Relaxed structures from a DFT study of Si at the coincidence interface of Rh(111) with N-terminated WC-type TaN(0001)

They can include metastable forms and reference structures, such as a clean host or a free molecule. Learned potentials proposed many of the starting structures, and made any amorphous part.

A slab (N52Rh95SiTa39), relaxed in r2SCAN with the first 42 atoms held:
187
Lattice="10.7495 0 0 -5.3747 9.3093 0 0 0 33.78" pbc="T T F"
Ta 4.554 0.231 13.391
Ta 7.436 0.96 13.391
Ta -0.397 1.681 13.361
Ta 2.486 2.393 13.37
Ta 5.363 3.092 13.391
Ta 8.27 3.801 13.37
Ta 0.41 4.53 13.402
Ta 3.281 5.257 13.361
Ta 6.184 5.95 13.358
Ta -1.655 6.654 13.361
Ta 1.222 7.397 13.37
Ta 4.126 8.129 13.358
Ta -3.707 8.822 13.358
N 9.144 0.483 14.499
N 1.273 1.152 14.492
N 4.922 4.809 14.499
N -2.947 5.472 14.492
N 2.904 6.967 14.492
N 5.784 7.633 14.461
N -2.088 8.299 14.499
N 4.104 1.91 14.599
N 7.043 2.641 14.599
N -0.821 3.291 14.59
N 2.099 4.084 14.59
N -0.048 6.216 14.59
N 0.832 9.04 14.599
Rh 7.085 0.591 16.331
Rh 4.41 0.719 16.331
Rh 3.083 2.949 16.259
Rh 5.859 2.972 16.331
Rh 8.452 3.007 16.259
Rh 0.443 7.636 16.259
Rh 9.723 0.604 16.385
Rh 1.655 0.696 16.383
Rh 0.285 2.982 16.377
Rh 1.813 5.197 16.377
Rh 4.528 5.25 16.385
Rh -0.869 5.412 16.377
Rh 7.215 5.369 16.383
Rh 3.107 7.526 16.383
Rh 5.784 7.633 16.429
Rh -2.273 7.738 16.385
N 9.09 0.481 6.506
N 1.235 1.196 6.505
N 4.129 1.912 6.512
N 7.023 2.629 6.512
N -0.832 3.346 6.51
N 2.061 4.061 6.511
N 4.956 4.776 6.507
N -2.9 5.494 6.505
N -0.005 6.209 6.511
N 2.889 6.926 6.505
N 5.783 7.641 6.499
N -2.072 8.358 6.506
N 0.822 9.074 6.512
Ta 4.544 0.234 7.523
Ta 7.437 0.954 7.522
Ta -0.419 1.67 7.517
Ta 2.474 2.383 7.52
Ta 5.368 3.099 7.523
Ta 8.264 3.819 7.52
Ta 0.408 4.532 7.526
Ta 3.301 5.247 7.517
Ta 6.196 5.965 7.511
Ta -1.657 6.68 7.517
Ta 1.237 7.396 7.52
Ta 4.129 8.114 7.511
Ta -3.725 8.829 7.511
N 9.09 0.477 9.094
N 1.241 1.191 9.093
N 4.134 1.903 9.101
N 7.023 2.618 9.101
N -0.828 3.338 9.1
N 2.061 4.053 9.1
N 4.954 4.764 9.094
N -2.897 5.48 9.093
N -0.003 6.197 9.1
N 2.886 6.918 9.093
N 5.785 7.633 9.087
N -2.065 8.348 9.094
N 0.822 9.067 9.101
Ta 4.545 0.234 10.485
Ta 7.437 0.95 10.485
Ta -0.413 1.668 10.476
Ta 2.48 2.384 10.48
Ta 5.371 3.097 10.485
Ta 8.266 3.811 10.48
Ta 0.41 4.53 10.49
Ta 3.3 5.248 10.476
Ta 6.196 5.959 10.469
Ta -1.657 6.674 10.476
Ta 1.233 7.396 10.48
Ta 4.129 8.114 10.469
Ta -3.721 8.827 10.469
N 9.09 0.48 11.883
N 1.254 1.194 11.876
N 4.136 1.909 11.909
N 7.026 2.614 11.909
N -0.822 3.335 11.899
N 2.061 4.061 11.899
N 4.952 4.764 11.883
N -2.901 5.467 11.876
N -0.01 6.194 11.899
N 2.876 6.93 11.876
N 5.784 7.633 11.864
N -2.064 8.347 11.883
N 0.817 9.068 11.909
Rh 1.729 2.211 18.542
Rh 4.44 2.217 18.527
Rh 7.142 2.197 18.527
Rh -2.256 4.548 18.542
Rh 1.759 6.83 18.542
Rh 0.4 9.175 18.527
Rh -0.958 2.199 18.551
Rh 0.411 4.53 18.579
Rh 3.114 4.511 18.552
Rh 5.817 4.527 18.556
Rh 4.452 6.841 18.571
Rh -3.613 6.875 18.571
Rh -0.925 6.881 18.552
Rh -4.984 9.183 18.571
Rh -2.29 9.214 18.556
Rh 3.079 9.159 18.555
Rh 0.405 1.427 20.741
Rh 3.101 1.424 20.738
Rh 5.785 1.427 20.738
Rh 8.465 1.43 20.731
Rh 1.752 3.747 20.74
Rh 4.443 3.745 20.731
Rh -0.938 3.759 20.74
Rh 7.125 3.752 20.738
Rh -2.274 6.087 20.74
Rh 0.417 6.083 20.74
Rh 3.1 6.077 20.741
Rh -0.927 8.414 20.731
Rh 1.755 8.414 20.737
Rh 5.788 6.077 20.752
Rh -3.618 8.414 20.752
Rh 4.436 8.409 20.751
Rh 7.128 0.65 22.945
Rh 1.756 0.657 22.947
Rh 4.441 0.653 22.946
Rh 9.817 0.654 22.945
Rh 3.085 2.99 22.921
Rh 5.787 2.978 22.945
Rh 8.49 2.984 22.92
Rh 4.439 5.304 22.945
Rh 7.134 5.302 22.947
Rh -2.273 7.632 22.945
Rh 0.409 7.616 22.92
Rh 3.094 7.631 22.946
Rh 5.786 7.633 22.95
Rh 0.413 2.98 22.957
Rh -0.932 5.304 22.956
Rh 1.752 5.306 22.957
Rh -0.941 2.204 25.125
Rh 1.765 2.207 25.126
Rh 4.452 2.199 25.132
Rh 7.121 2.196 25.131
Rh -2.279 4.518 25.125
Rh 0.411 4.53 25.148
Rh 3.1 4.524 25.126
Rh 5.785 4.532 25.121
Rh -3.615 6.852 25.126
Rh -0.928 6.863 25.125
Rh 1.746 6.865 25.126
Rh 4.436 6.856 25.126
Rh -4.963 9.191 25.127
Rh -2.278 9.184 25.122
Rh 0.409 9.195 25.132
Rh 3.099 9.184 25.122
Si 5.787 1.428 27.125
Rh 0.413 1.425 27.282
Rh 3.122 1.419 27.29
Rh 8.455 1.421 27.288
Rh -0.944 3.747 27.282
Rh 1.769 3.747 27.282
Rh 4.461 3.741 27.288
Rh 7.116 3.742 27.289
Rh -2.276 6.083 27.282
Rh 0.414 6.096 27.282
Rh 3.102 6.082 27.282
Rh 5.787 6.076 27.277
Rh -3.613 8.412 27.277
Rh -0.926 8.429 27.289
Rh 1.753 8.429 27.289
Rh 4.44 8.411 27.277

A slab (N52Rh95SiTa39), relaxed in r2SCAN with the first 42 atoms held:
187
Lattice="10.7495 0 0 -5.3747 9.3093 0 0 0 33.78" pbc="T T F"
Ta 4.554 0.231 13.391
Ta 7.436 0.96 13.391
Ta -0.397 1.681 13.361
Ta 2.486 2.393 13.37
Ta 5.363 3.092 13.391
Ta 8.27 3.801 13.37
Ta 0.41 4.53 13.402
Ta 3.281 5.257 13.361
Ta 6.184 5.95 13.358
Ta -1.655 6.654 13.361
Ta 1.222 7.397 13.37
Ta 4.126 8.129 13.358
Ta -3.707 8.822 13.358
N 9.144 0.483 14.499
N 1.273 1.152 14.492
N 4.922 4.809 14.499
N -2.947 5.472 14.492
N 2.904 6.967 14.492
N 5.784 7.633 14.461
N -2.088 8.299 14.499
N 4.104 1.91 14.599
N 7.043 2.641 14.599
N -0.821 3.291 14.59
N 2.099 4.084 14.59
N -0.048 6.216 14.59
N 0.832 9.04 14.599
Rh 7.085 0.591 16.331
Rh 4.41 0.719 16.331
Rh 3.083 2.949 16.259
Rh 5.859 2.972 16.331
Rh 8.452 3.007 16.259
Rh 0.443 7.636 16.259
Rh 9.723 0.604 16.385
Rh 1.655 0.696 16.383
Rh 0.285 2.982 16.377
Rh 1.813 5.197 16.377
Rh 4.528 5.25 16.385
Rh -0.869 5.412 16.377
Rh 7.215 5.369 16.383
Rh 3.107 7.526 16.383
Rh 5.784 7.633 16.429
Rh -2.273 7.738 16.385
N 9.09 0.481 6.506
N 1.235 1.196 6.504
N 4.129 1.912 6.512
N 7.023 2.629 6.511
N -0.832 3.346 6.51
N 2.061 4.06 6.51
N 4.956 4.776 6.506
N -2.899 5.493 6.504
N -0.004 6.209 6.51
N 2.889 6.926 6.504
N 5.783 7.641 6.498
N -2.072 8.358 6.506
N 0.822 9.073 6.511
Ta 4.545 0.234 7.522
Ta 7.437 0.954 7.522
Ta -0.419 1.67 7.516
Ta 2.474 2.383 7.52
Ta 5.368 3.099 7.522
Ta 8.264 3.819 7.519
Ta 0.408 4.532 7.525
Ta 3.301 5.247 7.516
Ta 6.196 5.965 7.51
Ta -1.657 6.68 7.516
Ta 1.237 7.396 7.52
Ta 4.13 8.114 7.51
Ta -3.726 8.829 7.51
N 9.09 0.477 9.094
N 1.241 1.191 9.093
N 4.134 1.903 9.101
N 7.023 2.618 9.101
N -0.828 3.338 9.1
N 2.061 4.053 9.1
N 4.954 4.764 9.094
N -2.897 5.48 9.093
N -0.003 6.197 9.1
N 2.886 6.918 9.093
N 5.785 7.632 9.086
N -2.065 8.348 9.094
N 0.822 9.067 9.101
Ta 4.545 0.234 10.485
Ta 7.437 0.95 10.485
Ta -0.413 1.668 10.476
Ta 2.48 2.384 10.48
Ta 5.371 3.097 10.485
Ta 8.266 3.811 10.48
Ta 0.41 4.53 10.49
Ta 3.3 5.248 10.476
Ta 6.196 5.959 10.468
Ta -1.657 6.674 10.476
Ta 1.233 7.396 10.48
Ta 4.128 8.114 10.468
Ta -3.721 8.827 10.468
N 9.09 0.48 11.883
N 1.254 1.194 11.875
N 4.136 1.909 11.909
N 7.026 2.614 11.909
N -0.822 3.335 11.899
N 2.06 4.061 11.899
N 4.952 4.764 11.883
N -2.901 5.467 11.876
N -0.01 6.194 11.899
N 2.876 6.93 11.875
N 5.784 7.633 11.864
N -2.064 8.347 11.883
N 0.817 9.068 11.909
Rh -0.957 2.199 18.548
Rh 1.728 2.213 18.539
Rh 4.437 2.218 18.529
Rh 7.145 2.201 18.531
Rh -2.255 4.552 18.542
Rh 1.76 6.833 18.541
Rh -0.926 6.885 18.55
Rh 0.401 9.176 18.525
Rh 0.411 4.532 18.562
Rh 3.115 4.514 18.551
Rh 5.816 4.534 18.561
Rh 4.452 6.844 18.568
Rh -3.613 6.879 18.568
Rh -4.982 9.185 18.575
Rh -2.289 9.216 18.554
Rh 3.081 9.16 18.554
Rh 0.406 1.431 20.745
Rh 3.102 1.43 20.733
Rh 5.786 1.431 20.728
Rh 8.467 1.437 20.727
Rh 1.753 3.749 20.731
Rh 4.441 3.75 20.73
Rh -0.937 3.761 20.732
Rh 7.127 3.756 20.737
Rh -2.272 6.09 20.739
Rh 0.419 6.086 20.731
Rh 3.1 6.081 20.739
Rh 5.789 6.083 20.747
Rh -0.925 8.417 20.73
Rh 1.756 8.417 20.736
Rh -3.619 8.421 20.756
Rh 4.441 8.417 20.756
Rh 4.441 0.66 22.938
Rh 7.13 0.656 22.937
Rh 0.414 2.984 22.942
Rh 3.102 2.986 22.939
Rh 5.791 2.984 22.939
Rh 8.478 2.98 22.939
Rh -0.933 5.308 22.948
Rh 1.756 5.31 22.947
Rh 4.445 5.313 22.938
Rh 7.133 5.311 22.942
Rh -2.277 7.639 22.938
Rh 0.409 7.64 22.942
Rh 3.099 7.638 22.938
Rh 9.832 0.65 22.97
Rh 1.743 0.652 22.97
Rh 5.787 7.653 22.973
Rh -0.921 2.192 25.113
Rh 1.75 2.198 25.114
Rh 4.444 2.21 25.113
Rh 7.133 2.207 25.113
Rh -2.276 4.534 25.116
Rh 0.411 4.534 25.124
Rh 3.101 4.538 25.115
Rh 5.787 4.535 25.113
Rh -3.628 6.88 25.116
Rh -0.936 6.866 25.121
Rh 1.754 6.866 25.121
Rh 4.447 6.878 25.111
Rh -2.292 9.194 25.114
Rh 0.409 9.192 25.115
Rh 3.111 9.191 25.111
Si -4.961 9.193 25.163
Rh 0.416 1.404 27.22
Rh -3.641 8.429 27.221
Rh 4.474 8.431 27.215
Rh 3.103 1.437 27.267
Rh 5.79 1.431 27.261
Rh 8.477 1.434 27.267
Rh -0.931 3.759 27.266
Rh 1.759 3.759 27.266
Rh 4.443 3.763 27.261
Rh 7.136 3.762 27.261
Rh -2.275 6.088 27.265
Rh 0.416 6.088 27.267
Rh 3.106 6.09 27.264
Rh 5.789 6.088 27.266
Rh -0.929 8.418 27.264
Rh 1.761 8.417 27.265

A slab (N52Rh96SiTa39), relaxed in r2SCAN with the first 42 atoms held:
188
Lattice="10.7495 0 0 -5.3747 9.3093 0 0 0 33.78" pbc="T T F"
Ta 4.554 0.231 13.391
Ta 7.436 0.96 13.391
Ta -0.397 1.681 13.361
Ta 2.486 2.393 13.37
Ta 5.363 3.092 13.391
Ta 8.27 3.801 13.37
Ta 0.41 4.53 13.402
Ta 3.281 5.257 13.361
Ta 6.184 5.95 13.358
Ta -1.655 6.654 13.361
Ta 1.222 7.397 13.37
Ta 4.126 8.129 13.358
Ta -3.707 8.822 13.358
N 9.144 0.483 14.499
N 1.273 1.152 14.492
N 4.922 4.809 14.499
N -2.947 5.472 14.492
N 2.904 6.967 14.492
N 5.784 7.633 14.461
N -2.088 8.299 14.499
N 4.104 1.91 14.599
N 7.043 2.641 14.599
N -0.821 3.291 14.59
N 2.099 4.084 14.59
N -0.048 6.216 14.59
N 0.832 9.04 14.599
Rh 7.085 0.591 16.331
Rh 4.41 0.719 16.331
Rh 3.083 2.949 16.259
Rh 5.859 2.972 16.331
Rh 8.452 3.007 16.259
Rh 0.443 7.636 16.259
Rh 9.723 0.604 16.385
Rh 1.655 0.696 16.383
Rh 0.285 2.982 16.377
Rh 1.813 5.197 16.377
Rh 4.528 5.25 16.385
Rh -0.869 5.412 16.377
Rh 7.215 5.369 16.383
Rh 3.107 7.526 16.383
Rh 5.784 7.633 16.429
Rh -2.273 7.738 16.385
Si -0.415 7.874 5.444
N -0.044 6.379 6.373
N -1.896 8.297 6.37
N 0.691 8.942 6.374
N 9.067 0.458 6.497
N 1.259 1.176 6.497
N 4.109 1.907 6.525
N 6.979 2.581 6.49
N -0.834 3.367 6.501
N 2.048 4.112 6.488
N 4.955 4.77 6.496
N -2.889 5.468 6.517
N 2.9 6.936 6.518
N 5.842 7.62 6.477
Ta 7.417 0.917 7.531
Ta -0.419 1.669 7.505
Ta 2.434 2.414 7.498
Ta 5.372 3.099 7.515
Ta 8.256 3.766 7.499
Ta 0.389 4.566 7.532
Ta 3.3 5.244 7.511
Ta 6.196 5.964 7.503
Ta 4.179 8.129 7.486
Ta -3.68 8.826 7.52
Ta 4.522 0.319 7.607
Ta -1.718 6.615 7.602
Ta 1.321 7.373 7.605
N 9.088 0.487 9.091
N 1.233 1.185 9.089
N 4.14 1.908 9.122
N 7.037 2.614 9.093
N -0.819 3.336 9.097
N 2.05 4.045 9.091
N 4.955 4.765 9.092
N -2.903 5.483 9.113
N -0.003 6.184 9.074
N 2.888 6.91 9.114
N 5.783 7.648 9.078
N -2.082 8.356 9.069
N 0.836 9.076 9.075
Ta 4.547 0.234 10.491
Ta 7.441 0.952 10.481
Ta -0.413 1.668 10.471
Ta 2.478 2.383 10.477
Ta 5.374 3.098 10.485
Ta 8.268 3.81 10.478
Ta 0.409 4.527 10.486
Ta 3.3 5.246 10.476
Ta 6.194 5.961 10.469
Ta -1.658 6.676 10.482
Ta 1.233 7.395 10.486
Ta 4.128 8.117 10.465
Ta -3.724 8.83 10.464
N 9.09 0.479 11.882
N 1.255 1.194 11.875
N 4.136 1.909 11.909
N 7.027 2.613 11.907
N -0.822 3.336 11.897
N 2.059 4.061 11.896
N 4.952 4.764 11.882
N -2.902 5.467 11.876
N -0.01 6.194 11.9
N 2.877 6.929 11.876
N 5.785 7.635 11.862
N -2.064 8.348 11.884
N 0.817 9.068 11.911
Rh 1.729 2.213 18.543
Rh 4.439 2.219 18.527
Rh 7.143 2.201 18.527
Rh -2.257 4.551 18.544
Rh 1.76 6.834 18.544
Rh 0.4 9.177 18.527
Rh -0.958 2.199 18.553
Rh 0.411 4.532 18.565
Rh 3.116 4.514 18.554
Rh 5.816 4.53 18.559
Rh 4.453 6.844 18.572
Rh -3.614 6.877 18.572
Rh -0.926 6.884 18.553
Rh -4.983 9.184 18.572
Rh -2.29 9.215 18.558
Rh 3.08 9.162 18.558
Rh 0.406 1.434 20.742
Rh 3.101 1.43 20.74
Rh 5.786 1.43 20.733
Rh 8.467 1.436 20.734
Rh 4.44 3.749 20.734
Rh -0.937 3.763 20.736
Rh 1.752 3.751 20.735
Rh 7.127 3.755 20.74
Rh -2.271 6.088 20.742
Rh 0.418 6.085 20.735
Rh 3.099 6.079 20.742
Rh -0.924 8.415 20.734
Rh 1.754 8.415 20.74
Rh 5.789 6.08 20.753
Rh -3.616 8.417 20.754
Rh 4.437 8.414 20.753
Rh 1.755 0.659 22.948
Rh 4.442 0.657 22.944
Rh 7.129 0.654 22.944
Rh 9.819 0.656 22.945
Rh 3.1 2.986 22.945
Rh 5.789 2.983 22.944
Rh 8.477 2.981 22.945
Rh 4.442 5.311 22.945
Rh 7.134 5.309 22.947
Rh -2.275 7.636 22.945
Rh 0.409 7.636 22.945
Rh 3.097 7.636 22.947
Rh 5.787 7.638 22.949
Rh 0.413 2.985 22.951
Rh -0.93 5.308 22.951
Rh 1.754 5.31 22.951
Rh -0.933 2.207 25.127
Rh 1.757 2.209 25.127
Rh 4.443 2.209 25.125
Rh 7.129 2.205 25.125
Rh -2.277 4.532 25.127
Rh 0.411 4.535 25.129
Rh 3.099 4.535 25.127
Rh 5.786 4.533 25.125
Rh -3.62 6.861 25.126
Rh -0.934 6.863 25.126
Rh 1.752 6.864 25.126
Rh 4.44 6.862 25.125
Rh -4.963 9.191 25.126
Rh -2.276 9.191 25.125
Rh 0.409 9.19 25.125
Rh 3.096 9.19 25.125
Rh 0.414 1.431 27.279
Rh 3.101 1.432 27.279
Rh 5.789 1.431 27.279
Rh 8.477 1.432 27.278
Rh -0.929 3.76 27.28
Rh 1.757 3.759 27.281
Rh 4.445 3.759 27.278
Rh 7.134 3.759 27.279
Rh -2.273 6.087 27.279
Rh 0.415 6.085 27.281
Rh 3.102 6.086 27.279
Rh 5.789 6.087 27.277
Rh -3.617 8.413 27.277
Rh -0.929 8.413 27.278
Rh 1.758 8.412 27.279
Rh 4.446 8.413 27.277
